Relaxed structures from a DFT study of one NH3 molecule in hydrogenated amorphous silicon carbonitride (SiCN:H) with 39% H (modelled as Si36N22C28H54)

They can include metastable forms, forms that only their symmetry keeps from distorting, and reference structures, such as a clean host or a free molecule. Many lattices were held, and may come from another functional. Learned potentials proposed many of the starting structures, and made any amorphous part.

A cell of the film with one added NH3 (28 C, 57 H, 23 N and 36 Si atoms), relaxed in r2SCAN+rVV10:
144
Lattice="11.5422 -0.4428 -0.017 -0.4551 11.1188 -0.7802 -0.0184 -0.7588 11.5805" pbc="T T T"
Si 1.51 5.241 0.011
Si 5.47 7.437 -0.04
Si 2.539 2.319 0.079
N 11.336 4.27 0.104
H 2.992 7.988 0.176
Si 4.754 4.525 0.258
H 4.424 0.819 0.374
H 6.073 8.665 0.547
N 5.622 3.067 0.571
H 1.516 6.558 0.698
Si 11.217 2.683 0.813
C 2.819 4.095 0.811
H 9.784 2.29 0.917
H 2.965 0.033 0.967
C 3.525 0.978 0.978
Si 7.718 5.463 1.104
C 5.803 5.932 1.066
H 8.44 7.742 1.435
H 11.109 -0.457 1.577
H 0.974 8.547 1.807
H 1.31 -0.128 1.928
Si 6.242 3.109 2.149
H 9.616 6.646 2.095
C 8.537 6.849 2.071
N 7.772 3.999 2.157
H 4.548 9.271 2.169
H 2.341 7.789 2.288
H -0.319 10.285 2.261
C 0.331 0.014 2.38
N 1.795 8.643 2.405
C 0.444 3.171 2.497
Si 2.184 3.849 2.589
H 6.96 9.09 2.58
H 2.743 10.305 2.626
Si 4.044 1.319 2.734
H 9.368 1.158 2.898
N 5.887 1.596 2.919
Si 5.512 5.804 2.96
H -0.16 3.86 3.097
N 5.175 4.119 3.077
H 10.37 4.995 3.165
H 1.175 5.852 3.245
N 6.625 8.493 3.336
Si 0.094 1.574 3.382
N 3.12 2.667 3.433
H 1.443 8.625 3.366
Si 4.902 8.644 3.446
N 4.323 6.995 3.522
N 1.998 5.332 3.552
N 9.945 1.104 3.739
Si 7.778 7.273 3.738
N 3.592 0.065 3.774
Si 8.12 4.393 3.884
H 7.217 10.384 4.021
H -0.064 7.539 4.051
H 10.492 9.641 4.126
C 9.896 4.981 4.154
C 6.881 5.781 4.291
Si 4.308 3.389 4.434
Si 3.126 6.218 4.521
Si 6.52 1.615 4.585
H 0.843 1.563 4.651
H 10.388 4.186 4.731
N 4.267 9.558 4.8
Si 10.379 6.625 4.925
N 9.009 7.665 4.861
C 7.878 2.912 4.974
C -0.44 10.25 5.032
Si 9.052 1.376 5.171
C 7.581 0.244 5.253
H 9.048 8.57 5.306
H 0.022 9.307 5.334
Si 4.061 0.098 5.403
C 4.085 4.926 5.432
H 0.841 -0.204 5.538
C 4.969 1.889 5.522
N 2.549 7.398 5.722
Si 5.803 5.65 5.869
H 6.365 8.056 5.949
Si 3.951 8.456 6.14
H 11.186 1.638 6.209
H 1.04 4.51 6.194
H 7.231 0.1 6.284
C 5.568 7.46 6.419
H 3.012 0.164 6.453
C 10.229 1.257 6.617
H 7.896 9.724 6.574
C 11.017 6.65 6.684
Si 7.889 3.466 6.785
Si 1.335 6.857 6.934
H 10.728 7.658 7.024
Si 3.296 4.748 7.062
C 1.485 5.032 7.052
Si 10.707 -0.452 7.218
Si 5.185 2.672 7.186
C 8.748 9.876 7.242
N 9.51 3.955 7.274
C 6.304 4.334 7.273
H 7.785 2.141 7.478
H 5.725 7.555 7.496
H 4.458 10.35 7.562
N 3.633 3.197 7.705
H 8.976 8.923 7.732
C 3.738 9.525 7.654
H 2.742 9.956 7.77
Si 10.006 5.525 7.865
H 7.961 6.761 7.899
H 1.436 -0.278 7.96
Si 10.137 2.452 8.027
H 5.708 1.724 8.209
N 4.08 5.815 8.245
H -0.105 10.26 8.443
C 0.532 -0.024 8.532
N 8.692 6.397 8.505
N 1.824 7.339 8.546
N 0.27 2.865 8.624
H 3.974 8.971 8.564
Si 0.81 4.495 8.71
H 8.867 -0.548 8.804
Si 5.532 5.073 8.92
H 1.463 8.191 8.961
H 3.462 0.933 9.332
Si 3.386 3.322 9.408
C 10.914 5.037 9.365
Si 2.941 6.33 9.449
H 6.267 7.336 9.387
Si 0.968 1.507 9.485
H 8.229 2.402 9.718
C 9.323 2.361 9.704
C 2.825 1.661 9.839
C 2.162 4.674 9.886
H -0.221 6.353 9.909
C 6.367 6.389 9.944
N 4.871 3.921 10.102
H 9.637 1.447 10.224
Si 8.182 6.222 10.157
Si 10.016 3.921 10.571
H 3.892 8.234 10.671
C 3.707 7.18 10.944
H 8.75 7.379 10.909
N 8.553 4.766 11.116
C 0.656 1.253 11.35
H 6.097 1.907 11.361
H 0.417 0.194 11.505

A cell of the film with one added NH3 (28 C, 57 H, 23 N and 36 Si atoms), relaxed in r2SCAN+rVV10:
144
Lattice="11.5422 -0.4428 -0.017 -0.4551 11.1188 -0.7802 -0.0184 -0.7588 11.5805" pbc="T T T"
H 0.415 0.94 -0.059
H 5.908 2.387 -0.122
Si 1.502 5.244 0.026
Si 5.458 7.421 -0.035
Si 2.53 2.317 0.082
N 11.328 4.263 0.11
H 2.978 7.92 0.204
Si 4.763 4.505 0.251
H 4.45 0.859 0.358
N 5.638 3.078 0.586
H 6.056 8.653 0.552
H 1.506 6.556 0.735
Si 11.213 2.676 0.822
C 2.811 4.089 0.811
H 3.012 0.027 0.932
H 9.778 2.28 0.926
C 3.547 0.985 0.966
H 10.712 10.461 1.015
Si 7.712 5.458 1.105
C 5.796 5.918 1.07
H 8.418 7.743 1.424
H 1.374 0.038 1.845
H 9.603 6.661 2.085
C 8.523 6.853 2.063
Si 6.245 3.112 2.155
N 7.775 4.004 2.168
H 4.492 9.237 2.168
H 0.13 10.274 2.372
C 0.482 -0.001 2.464
C 0.443 3.16 2.504
Si 2.182 3.847 2.588
H 6.941 9.101 2.572
H 2.895 10.292 2.596
Si 4.056 1.333 2.722
H 9.405 1.128 2.905
N 5.892 1.59 2.921
Si 5.511 5.798 2.968
H -0.159 3.851 3.105
N 5.192 4.115 3.107
H 10.369 4.998 3.158
H 1.218 5.885 3.178
N 6.608 8.499 3.324
Si 0.128 1.572 3.418
N 3.124 2.666 3.432
Si 4.888 8.626 3.45
N 1.992 5.33 3.548
N 4.322 6.986 3.533
Si 7.775 7.283 3.731
N 3.574 0.078 3.771
N 9.971 1.074 3.754
Si 8.124 4.403 3.889
H -0.041 7.57 4.035
H 7.21 10.381 4.028
C 9.9 4.997 4.15
H 10.507 9.671 4.111
C 6.883 5.792 4.299
Si 4.306 3.391 4.441
Si 3.113 6.216 4.517
Si 6.523 1.616 4.587
H 0.85 1.631 4.703
H 10.397 4.21 4.733
N 9.016 7.687 4.838
N 4.251 9.558 4.791
Si 10.392 6.647 4.903
C 7.884 2.911 4.974
C -0.433 10.267 5.023
Si 9.058 1.369 5.173
C 7.582 0.243 5.256
H 9.068 8.604 5.258
H 0.043 9.324 5.301
Si 4.054 0.101 5.409
C 4.074 4.927 5.437
H 0.843 -0.174 5.545
C 4.965 1.885 5.523
N 2.545 7.39 5.728
Si 5.794 5.655 5.87
H 6.357 8.061 5.956
Si 3.934 8.452 6.136
H 11.177 1.638 6.226
H 1.031 4.504 6.199
H 7.235 0.105 6.289
C 5.557 7.467 6.423
H 3.001 0.168 6.45
C 10.22 1.252 6.631
H 7.889 9.752 6.611
C 11.01 6.654 6.676
Si 7.883 3.465 6.786
Si 1.326 6.855 6.934
H 10.726 7.663 7.018
Si 3.284 4.75 7.066
C 1.473 5.029 7.057
Si 10.713 -0.457 7.218
Si 5.173 2.676 7.186
N 9.502 3.952 7.279
C 6.295 4.334 7.271
C 8.77 9.853 7.251
H 7.772 2.14 7.483
H 5.711 7.559 7.501
H 4.407 10.374 7.537
C 3.71 9.53 7.642
N 3.621 3.197 7.707
H 8.995 8.874 7.687
H 2.705 9.938 7.768
Si 9.999 5.527 7.861
H 7.949 6.756 7.898
H 1.444 -0.259 7.952
Si 10.127 2.451 8.037
H 5.694 1.724 8.205
N 4.069 5.816 8.249
H -0.084 10.249 8.432
C 0.538 -0.025 8.529
N 8.682 6.395 8.504
N 1.82 7.342 8.547
N 0.258 2.864 8.636
H 3.96 8.98 8.553
Si 0.8 4.494 8.717
H 8.942 -0.605 8.862
Si 5.521 5.069 8.921
H 1.406 8.159 8.981
H 3.451 0.934 9.338
Si 3.373 3.324 9.412
C 10.905 5.04 9.366
H 6.256 7.333 9.39
Si 0.959 1.503 9.492
Si 2.928 6.329 9.455
H 6.958 0.457 9.595
H 8.217 2.42 9.743
C 9.31 2.364 9.713
C 2.814 1.664 9.843
C 2.15 4.675 9.895
H -0.23 6.354 9.913
C 6.357 6.385 9.948
N 4.86 3.919 10.098
H 6.158 -0.81 10.245
H 9.623 1.452 10.237
Si 8.175 6.221 10.156
N 6.643 0.055 10.478
Si 10.01 3.923 10.576
H 3.848 8.23 10.722
H 8.736 7.385 10.903
H 7.481 -0.206 10.998
C 3.689 7.165 10.964
N 8.548 4.769 11.117
C 0.646 1.238 11.359

A cell of the film with one added NH3 (28 C, 57 H, 23 N and 36 Si atoms), relaxed in r2SCAN+rVV10:
144
Lattice="11.5422 -0.4428 -0.017 -0.4551 11.1188 -0.7802 -0.0184 -0.7588 11.5805" pbc="T T T"
H -0.111 8.982 -0.266
Si 5.557 7.449 -0.064
H 0.462 0.995 -0.045
Si 1.61 5.268 -0.002
Si 2.636 2.336 0.063
N -0.109 4.741 0.113
Si 4.855 4.542 0.234
H 3.076 7.937 0.168
H 4.555 0.884 0.336
N 5.732 3.088 0.549
H 6.161 8.679 0.519
H 1.62 6.58 0.707
Si 11.317 2.716 0.812
C 2.921 4.11 0.792
H 3.126 0.035 0.904
C 3.652 0.999 0.944
H 9.886 2.316 0.918
C 5.901 5.948 1.045
Si 7.817 5.487 1.085
H 10.849 10.508 1.085
H 8.531 7.766 1.414
H 1.511 0.114 1.877
Si 6.352 3.129 2.126
N 7.878 4.022 2.137
H 9.712 6.674 2.075
C 8.633 6.873 2.05
H 4.599 9.249 2.15
H 0.308 10.342 2.424
C 0.631 0.059 2.512
C 0.553 3.202 2.489
H 7.04 9.097 2.538
Si 2.293 3.873 2.569
H 3.02 10.301 2.571
Si 4.16 1.346 2.701
H 9.538 1.167 2.893
N 5.995 1.611 2.894
Si 5.612 5.817 2.941
H -0.043 3.905 3.081
N 5.282 4.131 3.057
H 10.472 5.019 3.139
H 1.325 5.904 3.163
N 6.712 8.508 3.302
Si 0.251 1.637 3.44
N 3.226 2.678 3.408
Si 4.992 8.64 3.433
N 2.103 5.351 3.528
N 4.426 7.001 3.511
N 3.685 0.089 3.748
N 10.092 1.12 3.749
Si 7.875 7.294 3.717
Si 8.226 4.416 3.865
H 0.047 7.591 4.014
H 7.335 10.407 3.957
C 10.001 5.011 4.13
H 10.555 9.691 4.097
C 6.981 5.799 4.271
Si 4.413 3.404 4.414
Si 3.223 6.234 4.501
Si 6.628 1.63 4.561
H 0.958 1.726 4.733
H 10.497 4.222 4.711
N 9.106 7.69 4.839
N 4.356 9.57 4.773
Si 10.491 6.66 4.892
C 7.984 2.929 4.951
C -0.373 10.29 5.001
C 7.692 0.254 5.214
Si 9.16 1.392 5.158
H 9.159 8.608 5.257
H 0.12 9.353 5.268
Si 4.161 0.112 5.388
C 4.183 4.935 5.41
H 0.892 -0.141 5.514
C 5.073 1.897 5.5
N 2.656 7.4 5.713
Si 5.898 5.666 5.848
H 6.462 8.072 5.928
Si 4.04 8.469 6.128
H 7.342 0.081 6.24
H 11.27 1.651 6.221
H 1.139 4.481 6.163
H 3.101 0.183 6.422
C 5.664 7.479 6.398
C 10.309 1.272 6.622
H 7.998 9.734 6.616
C 11.12 6.664 6.658
Si 7.984 3.482 6.764
Si 1.438 6.856 6.915
Si 3.386 4.754 7.037
C 1.574 5.023 7.014
H 10.847 7.677 7.002
Si 10.8 -0.435 7.213
Si 5.283 2.684 7.167
C 6.399 4.349 7.25
N 9.598 3.973 7.262
C 8.865 9.88 7.267
H 7.874 2.157 7.456
H 5.824 7.573 7.475
C 3.822 9.549 7.631
N 3.73 3.204 7.686
H 9.108 8.917 7.729
H 1.561 -0.115 7.847
Si 10.108 5.544 7.843
H 2.811 9.942 7.755
H 8.081 6.81 7.889
Si 10.223 2.472 8.024
H 5.808 1.736 8.188
N 4.169 5.825 8.217
H 4.976 -0.728 8.311
H 0.152 10.229 8.318
C 0.666 0.013 8.476
N 8.805 6.432 8.497
N 1.927 7.353 8.514
H 4.073 9.002 8.542
N 0.356 2.878 8.618
Si 0.908 4.505 8.685
H 8.998 -0.56 8.85
Si 5.619 5.087 8.893
H 1.258 7.9 9.073
H 3.536 0.938 9.32
C 11.016 5.047 9.339
Si 3.48 3.336 9.389
Si 3.027 6.348 9.417
H 6.355 7.35 9.362
Si 1.058 1.522 9.474
H 8.317 2.43 9.717
C 9.411 2.384 9.7
C 2.914 1.68 9.827
C 2.256 4.685 9.869
H -0.116 6.364 9.876
C 6.454 6.402 9.917
H 10.597 8.355 10.011
N 4.969 3.933 10.079
Si 8.265 6.237 10.136
H 9.724 1.469 10.219
N -0.004 8.662 10.401
Si 10.118 3.944 10.553
H 0.379 9.586 10.59
H 3.944 8.242 10.679
C 3.79 7.178 10.932
H 8.791 7.408 10.902
N 8.655 4.795 11.097
C 0.746 1.273 11.347
H 6.206 1.93 11.338

A cell of the film with one added NH3 (28 C, 57 H, 23 N and 36 Si atoms), relaxed in r2SCAN+rVV10:
144
Lattice="11.5422 -0.4428 -0.017 -0.4551 11.1188 -0.7802 -0.0184 -0.7588 11.5805" pbc="T T T"
H 5.847 2.398 -0.166
Si 5.366 7.39 -0.063
Si 1.41 5.216 -0.001
Si 2.437 2.287 0.054
N 11.236 4.234 0.086
Si 4.664 4.479 0.223
H 2.889 7.899 0.174
H 4.353 0.817 0.325
H 5.97 8.619 0.528
N 5.542 3.047 0.556
H 1.417 6.526 0.708
H 6.765 0.278 0.815
Si 11.121 2.648 0.8
C 2.718 4.059 0.785
H 2.913 -0.004 0.904
C 3.453 0.952 0.937
H 9.686 2.253 0.904
C 5.703 5.886 1.043
H 10.626 10.418 0.999
Si 7.62 5.427 1.076
H 8.331 7.71 1.401
H 1.287 -0.002 1.825
C 8.432 6.818 2.038
Si 6.153 3.081 2.127
N 7.683 3.969 2.137
H 9.512 6.624 2.06
H 4.407 9.207 2.144
C 0.396 -0.039 2.446
H 0.046 10.241 2.359
C 0.351 3.128 2.482
Si 2.089 3.816 2.563
H 6.855 9.067 2.552
H 2.799 10.259 2.569
Si 3.959 1.3 2.694
H 9.317 1.048 2.881
N 5.805 1.552 2.886
Si 5.419 5.765 2.941
H 11.292 3.373 3.07
N 5.096 4.08 3.074
H 10.281 4.964 3.131
H 1.127 5.854 3.152
N 6.518 8.463 3.301
Si 0.039 1.536 3.395
N 3.032 2.633 3.404
Si 4.798 8.594 3.427
N 1.901 5.298 3.523
N 4.23 6.954 3.505
N 3.485 0.043 3.744
N 9.883 1.028 3.731
Si 7.683 7.246 3.706
Si 8.033 4.367 3.86
H -0.135 7.539 4.008
H 7.118 10.346 4.002
C 9.81 4.962 4.122
H 10.398 9.647 4.098
C 6.79 5.754 4.269
Si 4.213 3.358 4.415
Si 3.022 6.187 4.492
Si 6.432 1.582 4.56
H 0.761 1.599 4.68
H 10.304 4.176 4.707
N 8.921 7.649 4.816
N 4.161 9.525 4.766
C 7.794 2.877 4.945
Si 10.3 6.613 4.877
C 10.994 9.793 4.999
Si 8.967 1.334 5.146
C 7.49 0.209 5.227
H 8.971 8.564 5.24
H -0.068 9.294 5.288
Si 3.964 0.067 5.383
C 3.983 4.894 5.409
H 0.727 -0.2 5.548
C 4.874 1.853 5.494
N 2.457 7.361 5.704
Si 5.704 5.619 5.844
H 6.268 8.024 5.922
Si 3.849 8.423 6.118
H 11.086 1.594 6.203
H 0.938 4.478 6.173
H 7.144 0.074 6.261
H 2.907 0.136 6.421
C 5.47 7.432 6.393
C 10.124 1.222 6.607
C 10.92 6.622 6.649
H 7.784 9.675 6.56
Si 7.793 3.432 6.759
Si 1.237 6.826 6.909
Si 3.193 4.717 7.038
C 1.383 4.999 7.031
H 10.632 7.631 6.991
Si 10.593 -0.488 7.209
Si 5.085 2.638 7.163
C 6.204 4.3 7.244
C 8.63 9.842 7.233
N 9.411 3.923 7.25
H 7.685 2.11 7.455
H 5.628 7.529 7.47
H 4.376 10.312 7.549
C 3.643 9.497 7.628
N 3.531 3.164 7.678
H 8.863 8.896 7.734
H 2.651 9.94 7.737
Si 9.908 5.497 7.834
H 7.86 6.728 7.868
H 1.318 -0.328 7.955
Si 10.033 2.422 8.009
H 5.609 1.689 8.183
N 3.978 5.783 8.222
H -0.226 10.228 8.443
C 0.417 -0.063 8.524
N 8.592 6.366 8.476
N 1.726 7.309 8.523
H 3.863 8.938 8.54
N 0.166 2.833 8.608
Si 0.708 4.464 8.69
H 8.737 -0.571 8.781
Si 5.43 5.036 8.894
H 1.349 8.152 8.942
H 3.355 0.901 9.31
C 10.812 5.007 9.34
Si 3.279 3.291 9.382
Si 2.839 6.299 9.427
H 6.158 7.298 9.359
Si 0.861 1.472 9.467
H 8.131 2.339 9.724
C 9.226 2.324 9.689
C 2.717 1.631 9.815
C 2.058 4.645 9.868
H 11.22 5.879 9.869
C 6.266 6.353 9.92
N 4.766 3.887 10.072
Si 8.083 6.189 10.127
H 9.576 1.415 10.195
H 6.753 9.899 10.224
Si 9.917 3.889 10.549
H 3.767 8.2 10.685
C 3.6 7.137 10.935
H 8.642 7.354 10.876
N 8.454 4.736 11.088
C 0.552 1.21 11.337
N 6.989 -0.313 11.417
H 7.861 0.217 11.422
H 0.303 0.154 11.5
